Relaxed structures from a DFT study of SiFN(CH3)2 adsorbed on Si-terminated CoSi2(111)

They can include metastable forms and reference structures, such as a clean host or a free molecule. Learned potentials proposed many of the starting structures, and made any amorphous part.

A slab (C2Co36FH6NSi73), relaxed in rev-vdW-DF2 with the first 54 atoms held:
119
Lattice="11.3475 0 0 -5.6737 9.8272 0 0 0 30" pbc="T T F"
Si 0 2.184 6
Si 3.783 2.184 6
Si 7.565 2.184 6
Si -1.891 5.46 6
Si 1.891 5.46 6
Si 5.674 5.46 6
Si -3.782 8.735 6
Si 0 8.735 6
Si 3.783 8.735 6
Co 1.891 1.092 6.772
Co 5.674 1.092 6.772
Co 9.456 1.092 6.772
Co 0 4.368 6.772
Co 3.783 4.368 6.772
Co 7.565 4.368 6.772
Co -1.891 7.643 6.772
Co 1.891 7.643 6.772
Co 5.674 7.643 6.772
Si 0 0 7.544
Si 3.783 0 7.544
Si 7.565 0 7.544
Si -1.891 3.276 7.544
Si 1.891 3.276 7.544
Si 5.674 3.276 7.544
Si -3.783 6.552 7.544
Si 0 6.552 7.544
Si 3.783 6.552 7.544
Si 1.891 1.092 9.088
Si 5.674 1.092 9.088
Si 9.456 1.092 9.088
Si 0 4.368 9.088
Si 3.783 4.368 9.088
Si 7.565 4.368 9.088
Si -1.891 7.643 9.088
Si 1.891 7.643 9.088
Si 5.674 7.643 9.088
Co 0 0 9.861
Co 3.783 0 9.861
Co 7.565 0 9.861
Co -1.891 3.276 9.861
Co 1.891 3.276 9.861
Co 5.674 3.276 9.861
Co -3.783 6.552 9.861
Co 0 6.552 9.861
Co 3.783 6.552 9.861
Si 0 2.184 10.633
Si 3.783 2.184 10.633
Si 7.565 2.184 10.633
Si -1.891 5.46 10.633
Si 1.891 5.46 10.633
Si 5.674 5.46 10.633
Si -3.782 8.735 10.633
Si 0 8.735 10.633
Si 3.783 8.735 10.633
Si -1.859 3.255 12.194
Si 1.919 3.255 12.193
Si 5.699 3.255 12.192
Si -3.75 6.536 12.191
Si 0.031 6.545 12.196
Si 3.812 6.538 12.189
Si -5.64 9.812 12.19
Si -1.864 9.815 12.176
Si 1.917 9.814 12.188
Co 0.027 2.163 12.942
Co 3.8 2.167 12.946
Co 7.594 2.172 12.937
Co -1.86 5.442 12.933
Co 1.921 5.444 12.93
Co 5.7 5.446 12.937
Co -3.754 8.72 12.946
Co 3.809 8.725 12.935
Co 0.02 8.729 12.959
Si 1.914 1.074 13.726
Si 5.693 1.084 13.704
Si 9.473 1.076 13.722
Si 0.027 4.352 13.708
Si 3.802 4.351 13.713
Si 7.589 4.358 13.71
Si -1.868 7.632 13.71
Si 1.908 7.638 13.697
Si 5.691 7.633 13.706
Si 7.613 2.188 15.248
Si -1.858 5.452 15.244
Si 1.921 5.452 15.242
Si 5.702 5.467 15.242
Si -3.778 8.711 15.248
Si 3.816 8.721 15.248
Si 0.025 2.15 15.259
Si 3.8 2.162 15.263
Si 0.014 8.786 15.293
Co 1.929 1.064 16.041
Co 9.46 1.071 16.037
Co 5.734 1.176 16.049
Co 0.031 4.342 16.012
Co 3.804 4.362 16.02
Co 7.604 4.368 16.019
Co -1.865 7.635 16.008
Co 1.909 7.646 15.986
Co 5.694 7.633 16.018
Si 0.03 6.529 16.632
Si -1.861 3.27 16.683
Si 1.913 3.271 16.685
Si 5.71 3.355 16.674
Si -3.761 6.547 16.683
Si 3.783 6.551 16.684
Si -5.666 9.822 16.697
Si -1.946 9.735 16.841
Si 1.921 9.788 16.788
Si 5.403 0.901 18.176
N 6.978 0.096 18.741
H 7.861 2.031 18.924
H 0.556 7.952 18.992
H 8.856 0.683 19.537
C 7.831 1.078 19.471
F 4.97 1.76 19.48
C 1.22 8.656 19.508
H 2.222 8.205 19.58
H 7.423 1.249 20.478
H 0.83 8.861 20.517

A slab (C2Co36FH6NSi73), relaxed in rev-vdW-DF2 with the first 54 atoms held:
119
Lattice="11.3475 0 0 -5.6737 9.8272 0 0 0 30" pbc="T T F"
Si 0 2.184 6
Si 3.783 2.184 6
Si 7.565 2.184 6
Si -1.891 5.46 6
Si 1.891 5.46 6
Si 5.674 5.46 6
Si -3.782 8.735 6
Si 0 8.735 6
Si 3.783 8.735 6
Co 1.891 1.092 6.772
Co 5.674 1.092 6.772
Co 9.456 1.092 6.772
Co 0 4.368 6.772
Co 3.783 4.368 6.772
Co 7.565 4.368 6.772
Co -1.891 7.643 6.772
Co 1.891 7.643 6.772
Co 5.674 7.643 6.772
Si 0 0 7.544
Si 3.783 0 7.544
Si 7.565 0 7.544
Si -1.891 3.276 7.544
Si 1.891 3.276 7.544
Si 5.674 3.276 7.544
Si -3.783 6.552 7.544
Si 0 6.552 7.544
Si 3.783 6.552 7.544
Si 1.891 1.092 9.088
Si 5.674 1.092 9.088
Si 9.456 1.092 9.088
Si 0 4.368 9.088
Si 3.783 4.368 9.088
Si 7.565 4.368 9.088
Si -1.891 7.643 9.088
Si 1.891 7.643 9.088
Si 5.674 7.643 9.088
Co 0 0 9.861
Co 3.783 0 9.861
Co 7.565 0 9.861
Co -1.891 3.276 9.861
Co 1.891 3.276 9.861
Co 5.674 3.276 9.861
Co -3.783 6.552 9.861
Co 0 6.552 9.861
Co 3.783 6.552 9.861
Si 0 2.184 10.633
Si 3.783 2.184 10.633
Si 7.565 2.184 10.633
Si -1.891 5.46 10.633
Si 1.891 5.46 10.633
Si 5.674 5.46 10.633
Si -3.782 8.735 10.633
Si 0 8.735 10.633
Si 3.783 8.735 10.633
Si -1.86 3.258 12.187
Si 1.919 3.257 12.187
Si 5.704 3.277 12.195
Si -3.756 6.538 12.19
Si 0.027 6.532 12.184
Si 3.812 6.54 12.189
Si -5.648 9.81 12.179
Si -1.88 9.801 12.196
Si 1.934 9.804 12.197
Co 0.027 2.168 12.935
Co 3.811 2.168 12.926
Co 7.595 2.17 12.93
Co -1.867 5.443 12.931
Co 1.917 5.442 12.93
Co 0.026 8.716 12.926
Co 5.699 5.468 12.959
Co -3.781 8.713 12.967
Co 3.827 8.714 12.964
Si 1.913 1.081 13.711
Si 5.697 1.077 13.696
Si 9.48 1.081 13.715
Si 0.019 4.357 13.701
Si 3.804 4.355 13.706
Si 7.586 4.357 13.711
Si -1.874 7.631 13.704
Si 1.915 7.63 13.703
Si 5.692 7.632 13.786
Si 0.022 2.197 15.233
Si 3.803 2.169 15.235
Si 7.592 2.171 15.242
Si -1.861 5.436 15.237
Si 1.894 5.43 15.232
Si 0.021 8.712 15.239
Si 5.692 5.458 15.274
Si -3.798 8.715 15.289
Si 3.824 8.72 15.28
Co 1.912 1.081 16.012
Co 5.698 1.079 15.996
Co 9.481 1.08 16.018
Co 3.804 4.346 16.009
Co 0.015 4.356 16.014
Co 7.577 4.351 16.016
Co -1.881 7.63 16
Co 1.916 7.624 15.999
Co 5.681 7.611 16.265
Si 3.817 -0.001 16.65
Si 5.685 3.249 16.684
Si -1.88 3.271 16.695
Si 1.908 3.267 16.689
Si -3.721 6.493 16.678
Si 0.012 6.545 16.692
Si 3.736 6.478 16.673
Si 1.893 9.817 16.665
Si 0.031 0.113 16.751
Si 5.382 8.104 18.396
H -3.184 8.31 18.683
F 3.916 8.251 19.08
C -3.524 8.183 19.718
N 6.377 8.041 19.78
H -3.02 7.293 20.136
H -3.201 9.07 20.291
C 5.876 7.922 21.146
H 4.789 7.795 21.156
H 6.342 7.053 21.641
H 6.132 8.824 21.729

A slab (C2Co36FH6NSi73), relaxed in rev-vdW-DF2 with the first 54 atoms held:
119
Lattice="11.3475 0 0 -5.6737 9.8272 0 0 0 30" pbc="T T F"
Si 0 2.184 6
Si 3.783 2.184 6
Si 7.565 2.184 6
Si -1.891 5.46 6
Si 1.891 5.46 6
Si 5.674 5.46 6
Si -3.782 8.735 6
Si 0 8.735 6
Si 3.783 8.735 6
Co 1.891 1.092 6.772
Co 5.674 1.092 6.772
Co 9.456 1.092 6.772
Co 0 4.368 6.772
Co 3.783 4.368 6.772
Co 7.565 4.368 6.772
Co -1.891 7.643 6.772
Co 1.891 7.643 6.772
Co 5.674 7.643 6.772
Si 0 0 7.544
Si 3.783 0 7.544
Si 7.565 0 7.544
Si -1.891 3.276 7.544
Si 1.891 3.276 7.544
Si 5.674 3.276 7.544
Si -3.783 6.552 7.544
Si 0 6.552 7.544
Si 3.783 6.552 7.544
Si 1.891 1.092 9.088
Si 5.674 1.092 9.088
Si 9.456 1.092 9.088
Si 0 4.368 9.088
Si 3.783 4.368 9.088
Si 7.565 4.368 9.088
Si -1.891 7.643 9.088
Si 1.891 7.643 9.088
Si 5.674 7.643 9.088
Co 0 0 9.861
Co 3.783 0 9.861
Co 7.565 0 9.861
Co -1.891 3.276 9.861
Co 1.891 3.276 9.861
Co 5.674 3.276 9.861
Co -3.783 6.552 9.861
Co 0 6.552 9.861
Co 3.783 6.552 9.861
Si 0 2.184 10.633
Si 3.783 2.184 10.633
Si 7.565 2.184 10.633
Si -1.891 5.46 10.633
Si 1.891 5.46 10.633
Si 5.674 5.46 10.633
Si -3.782 8.735 10.633
Si 0 8.735 10.633
Si 3.783 8.735 10.633
Si -1.863 3.279 12.196
Si 1.921 3.262 12.184
Si 5.703 3.261 12.187
Si -3.755 6.538 12.179
Si 0.024 6.535 12.19
Si 3.813 6.534 12.187
Si -5.633 9.802 12.197
Si -1.867 9.808 12.188
Si 1.905 9.8 12.195
Co 0.029 2.171 12.926
Co 3.81 2.17 12.93
Co 7.592 2.167 12.926
Co 1.917 5.447 12.931
Co 5.7 5.444 12.935
Co 3.808 8.717 12.93
Co -1.872 5.47 12.967
Co -3.743 8.708 12.964
Co 0.004 8.709 12.96
Si 1.914 1.078 13.703
Si 5.694 1.08 13.706
Si 9.48 1.079 13.696
Si 0.019 4.359 13.704
Si 3.8 4.356 13.701
Si 7.585 4.354 13.711
Si 1.91 7.631 13.711
Si 5.694 7.628 13.714
Si -1.873 7.633 13.787
Si 0.029 2.178 15.239
Si 3.808 2.197 15.232
Si 7.587 2.174 15.235
Si 1.925 5.446 15.237
Si 5.672 5.434 15.233
Si 3.806 8.719 15.242
Si -1.882 5.484 15.29
Si -3.749 8.708 15.279
Si 0.009 8.72 15.274
Co 1.919 1.081 15.999
Co 5.702 1.085 16.009
Co 9.479 1.078 15.996
Co 0.016 4.366 16.001
Co 3.799 4.361 16.013
Co 7.584 4.355 16.012
Co 1.911 7.642 16.017
Co 5.695 7.628 16.017
Co -1.862 7.654 16.267
Si 0.008 0.004 16.664
Si 7.593 0.004 16.684
Si 3.822 0.078 16.672
Si -1.875 3.247 16.651
Si 1.901 3.269 16.692
Si 5.689 3.266 16.688
Si 0.08 6.528 16.68
Si 3.791 6.545 16.695
Si 7.481 6.468 16.749
Si -2.445 7.671 18.395
H -1.229 5.163 18.687
F -3.308 8.868 19.075
C -1.305 5.516 19.723
N -1.905 6.839 19.783
H -0.289 5.521 20.157
H -1.92 4.79 20.284
C -2.071 7.328 21.148
H -2.503 8.333 21.157
H -2.732 6.653 21.72
H -1.092 7.355 21.657

A slab (C2Co36FH6NSi73), relaxed in rev-vdW-DF2 with the first 54 atoms held:
119
Lattice="11.3475 0 0 -5.6737 9.8272 0 0 0 30" pbc="T T F"
Si 0 2.184 6
Si 3.783 2.184 6
Si 7.565 2.184 6
Si -1.891 5.46 6
Si 1.891 5.46 6
Si 5.674 5.46 6
Si -3.782 8.735 6
Si 0 8.735 6
Si 3.783 8.735 6
Co 1.891 1.092 6.772
Co 5.674 1.092 6.772
Co 9.456 1.092 6.772
Co 0 4.368 6.772
Co 3.783 4.368 6.772
Co 7.565 4.368 6.772
Co -1.891 7.643 6.772
Co 1.891 7.643 6.772
Co 5.674 7.643 6.772
Si 0 0 7.544
Si 3.783 0 7.544
Si 7.565 0 7.544
Si -1.891 3.276 7.544
Si 1.891 3.276 7.544
Si 5.674 3.276 7.544
Si -3.783 6.552 7.544
Si 0 6.552 7.544
Si 3.783 6.552 7.544
Si 1.891 1.092 9.088
Si 5.674 1.092 9.088
Si 9.456 1.092 9.088
Si 0 4.368 9.088
Si 3.783 4.368 9.088
Si 7.565 4.368 9.088
Si -1.891 7.643 9.088
Si 1.891 7.643 9.088
Si 5.674 7.643 9.088
Co 0 0 9.861
Co 3.783 0 9.861
Co 7.565 0 9.861
Co -1.891 3.276 9.861
Co 1.891 3.276 9.861
Co 5.674 3.276 9.861
Co -3.783 6.552 9.861
Co 0 6.552 9.861
Co 3.783 6.552 9.861
Si 0 2.184 10.633
Si 3.783 2.184 10.633
Si 7.565 2.184 10.633
Si -1.891 5.46 10.633
Si 1.891 5.46 10.633
Si 5.674 5.46 10.633
Si -3.782 8.735 10.633
Si 0 8.735 10.633
Si 3.783 8.735 10.633
Si 1.902 3.25 12.196
Si -1.866 3.259 12.179
Si 5.715 3.252 12.197
Si -3.752 6.534 12.187
Si 0.028 6.533 12.186
Si 3.812 6.553 12.195
Si -5.647 9.814 12.19
Si -1.865 9.808 12.184
Si 1.92 9.816 12.188
Co 3.808 2.165 12.927
Co -1.865 5.444 12.935
Co 1.919 5.444 12.926
Co 5.703 5.446 12.93
Co -3.759 8.719 12.931
Co 0.025 8.718 12.93
Co 0.001 2.162 12.967
Co 7.608 2.163 12.964
Co 3.807 8.745 12.96
Si 1.908 1.08 13.704
Si 5.697 1.078 13.703
Si 0.021 4.357 13.711
Si 3.805 4.353 13.696
Si 7.588 4.357 13.714
Si -1.873 7.633 13.701
Si 1.912 7.631 13.706
Si 5.694 7.633 13.711
Si 9.474 1.081 13.787
Si 3.801 2.161 15.239
Si 1.911 5.445 15.235
Si 5.699 5.447 15.242
Si -1.871 5.474 15.233
Si -3.754 8.713 15.237
Si 0.001 8.706 15.232
Si -0.017 2.163 15.29
Si 7.605 2.168 15.279
Si 3.799 8.735 15.274
Co 1.9 1.079 16.002
Co 5.697 1.073 15.999
Co 0.02 4.357 16.012
Co 3.805 4.355 15.996
Co 7.589 4.357 16.017
Co -1.877 7.632 16.013
Co 1.911 7.622 16.009
Co 5.685 7.627 16.017
Co 9.461 1.061 16.267
Si 1.924 3.275 16.651
Si 5.674 3.267 16.664
Si -1.861 3.39 16.749
Si -3.773 6.547 16.695
Si 0.016 6.543 16.688
Si 3.793 6.526 16.684
Si -5.613 9.77 16.68
Si -1.881 9.821 16.693
Si 1.843 9.753 16.673
Si 9.153 1.558 18.395
H 0.587 1.747 18.69
F 7.684 1.708 19.073
C 0.241 1.647 19.727
N 10.142 1.509 19.784
H 0.741 0.767 20.17
H 0.563 2.547 20.28
H 8.547 1.293 21.157
C 9.633 1.419 21.15
H 10.097 0.56 21.666
H 9.887 2.333 21.715

A slab (C2Co36FH6NSi73), relaxed in rev-vdW-DF2 with the first 54 atoms held:
119
Lattice="11.3475 0 0 -5.6737 9.8272 0 0 0 30" pbc="T T F"
Si 0 2.184 6
Si 3.783 2.184 6
Si 7.565 2.184 6
Si -1.891 5.46 6
Si 1.891 5.46 6
Si 5.674 5.46 6
Si -3.782 8.735 6
Si 0 8.735 6
Si 3.783 8.735 6
Co 1.891 1.092 6.772
Co 5.674 1.092 6.772
Co 9.456 1.092 6.772
Co 0 4.368 6.772
Co 3.783 4.368 6.772
Co 7.565 4.368 6.772
Co -1.891 7.643 6.772
Co 1.891 7.643 6.772
Co 5.674 7.643 6.772
Si 0 0 7.544
Si 3.783 0 7.544
Si 7.565 0 7.544
Si -1.891 3.276 7.544
Si 1.891 3.276 7.544
Si 5.674 3.276 7.544
Si -3.783 6.552 7.544
Si 0 6.552 7.544
Si 3.783 6.552 7.544
Si 1.891 1.092 9.088
Si 5.674 1.092 9.088
Si 9.456 1.092 9.088
Si 0 4.368 9.088
Si 3.783 4.368 9.088
Si 7.565 4.368 9.088
Si -1.891 7.643 9.088
Si 1.891 7.643 9.088
Si 5.674 7.643 9.088
Co 0 0 9.861
Co 3.783 0 9.861
Co 7.565 0 9.861
Co -1.891 3.276 9.861
Co 1.891 3.276 9.861
Co 5.674 3.276 9.861
Co -3.783 6.552 9.861
Co 0 6.552 9.861
Co 3.783 6.552 9.861
Si 0 2.184 10.633
Si 3.783 2.184 10.633
Si 7.565 2.184 10.633
Si -1.891 5.46 10.633
Si 1.891 5.46 10.633
Si 5.674 5.46 10.633
Si -3.782 8.735 10.633
Si 0 8.735 10.633
Si 3.783 8.735 10.633
Si -1.857 3.26 12.19
Si 1.919 3.263 12.176
Si 5.699 3.262 12.188
Si -3.75 6.531 12.194
Si 0.028 6.53 12.193
Si 3.807 6.531 12.191
Si -5.641 9.811 12.191
Si -1.861 9.821 12.196
Si 1.92 9.813 12.189
Co 0.028 2.168 12.946
Co 7.591 2.173 12.935
Co -1.865 5.438 12.942
Co 1.908 5.442 12.946
Co 5.703 5.447 12.937
Co -3.751 8.717 12.933
Co 0.03 8.719 12.93
Co 3.808 8.721 12.937
Co 3.802 2.177 12.959
Si 1.915 1.08 13.71
Si 5.69 1.085 13.697
Si 9.473 1.081 13.706
Si 0.022 4.349 13.726
Si 3.802 4.359 13.704
Si 7.582 4.351 13.722
Si -1.865 7.627 13.708
Si 1.911 7.626 13.713
Si 5.697 7.633 13.71
Si 0.004 2.159 15.248
Si 7.598 2.169 15.248
Si 5.721 5.463 15.248
Si -3.75 8.727 15.243
Si 0.029 8.726 15.242
Si 3.811 8.742 15.242
Si 3.796 2.234 15.292
Si -1.868 5.425 15.259
Si 1.909 5.437 15.263
Co 1.917 1.083 16.008
Co 5.691 1.093 15.985
Co 9.476 1.081 16.018
Co 0.037 4.339 16.041
Co 7.567 4.345 16.038
Co 3.843 4.451 16.049
Co -1.861 7.617 16.012
Co 1.913 7.637 16.02
Co 5.712 7.643 16.019
Si -1.862 9.803 16.631
Si -1.884 3.27 16.697
Si -3.753 6.545 16.683
Si 0.021 6.545 16.685
Si 3.818 6.63 16.674
Si -5.652 9.822 16.683
Si 1.891 9.826 16.684
Si 1.835 3.183 16.841
Si 5.703 3.235 16.789
Si 3.51 4.176 18.176
N 5.082 3.367 18.742
H 5.984 5.292 18.927
H 4.317 1.401 18.988
C 4.989 2.097 19.504
H 6.961 3.935 19.549
C 5.941 4.34 19.476
F 3.076 5.035 19.48
H 5.987 1.637 19.572
H 4.604 2.301 20.515
H 5.528 4.517 20.48
